Computed properties of Cs2RbGaF6 (R-3)

Cs2RbGaF6 was built from Cs3RhF6 (R-3; itself a constructed crystal) by replacing 33.3% of the Cs by Rb in an ordered pattern, then replacing Rh by Ga.

How was it computed?
The geometry is from PBEsol (our DFT code, 420 eV cutoff) under symmetry constraints. Single-point runs followed with the hybrid HSE06 (VASP) and the hybrid DD-r2SCANH (our DFT code). Values from the machine-learned potential SevenNet-0 follow a separate relaxation.

Computing times, on virtual CPUs of a shared AMD EPYC server
Method | k-points | One run
PBEsol (our DFT code) | 5×5×5 | 24 s on 1 CPU
SCAN+rVV10 (VASP) | 5×5×5 | not given
r2SCAN (our DFT code) | 5×5×5 | 20 s on 1 CPU
DD-r2SCANH (our DFT code) | 3×3×3 | 48 s on 1 CPU
HSE06 (VASP) | 3×3×3 | not given
HSE06+BSE (VASP) | 4×4×4 | not given
SevenNet-0 | n/a | under 1 s on 1 CPU
One run is the wall time to compute the 10-atom cell from scratch, at fixed geometry with those k-points, plus any analysis of its bands, orbitals and charges, which differs between methods. One run of DD-r2SCANH (our DFT code) leaves out the run for its permittivity. Semilocal runs correct the energies, forces and stresses of HSE06 (VASP) for a coarse k-mesh, and a single run's time leaves them out. The time of a method with +BSE in its name includes its semilocal bands and screening, but not the run whose gap it borrows.

DD-r2SCANH is a dielectric-dependent global hybrid on r2SCAN, whose share of exact exchange is 1/ε∞. By the cell's electronic permittivity in r2SCAN, 1/ε∞ is 44.8%. The HSE06 k-mesh is coarse, which can put its gap about 0.05 eV off.

Where are the atoms?
The crystal is trigonal (R-3). Its primitive cell in POSCAR format:
Cs2RbGaF6
1.0
3.2289 5.2579 1.8642
0 5.2579 -3.7284
-3.2289 5.2579 1.8642
F Ga Rb Cs
6 1 1 2
Direct
0.2912 0.6966 0.7221
0.7088 0.3034 0.2779
0.7221 0.2912 0.6966
0.2779 0.7088 0.3034
0.6966 0.7221 0.2912
0.3034 0.2779 0.7088
0.5 0.5 0.5
0 0 0
0.2502 0.2502 0.2502
0.7498 0.7498 0.7498

Rb has 6 F at 2.65 Å; Ga has 6 F at 1.91 Å.

What does the calculation predict?
Band gap (eV): PBEsol gives 6.21, HSE06 gives 8.55, DD-r2SCANH gives 11.89
Formation energy (eV/atom): PBEsol gives −2.829, SevenNet-0 gives −2.794
Volume per atom (Å³): PBEsol gives 18.99, SevenNet-0 gives 20.30
Mean static permittivity: PBEsol gives 9.5
Bulk modulus (GPa): PBEsol gives 37, SevenNet-0 gives 31
Harmonic-mean electron mass (m_e): PBEsol gives 0.448, HSE06 gives 0.445
Mean electronic permittivity: PBEsol gives 2.34

In PBEsol the gap is direct; the valence edge is mainly F p. Excitons were added by the Bethe-Salpeter equation (HSE06+BSE, in VASP), on r2SCAN bands moved rigidly to the gap of HSE06. In tests, such excitons' binding energies lay 10 to 90% above those of published calculations. The ions are held still. In a polar crystal their screening weakens the real binding, at times severalfold if it is well under 1 eV. The equation's k-mesh and limited bands can put its refractive index 5% off, or 10% near the absorption edge. HSE06's gap is often 1 to 3 eV too narrow in a wide-gap crystal, and about 1 eV in a thin film, which puts the excitons too low by as much, and an index up to 15% too high. In HSE06+BSE, the lowest direct exciton's binding energy is 1.95 eV, the lowest bright exciton's energy is 7.08 eV and the mean refractive index at 589 nm is 1.54. The binding energy counts from the smallest direct gap, and that exciton is dark or weak.

What is known of its stability?
At 0 K, PBEsol finds no imaginary vibration at the zone centre. SCAN+rVV10 in the program VASP and r2SCAN in our DFT code relax the crystal into a higher symmetry, or very nearly so.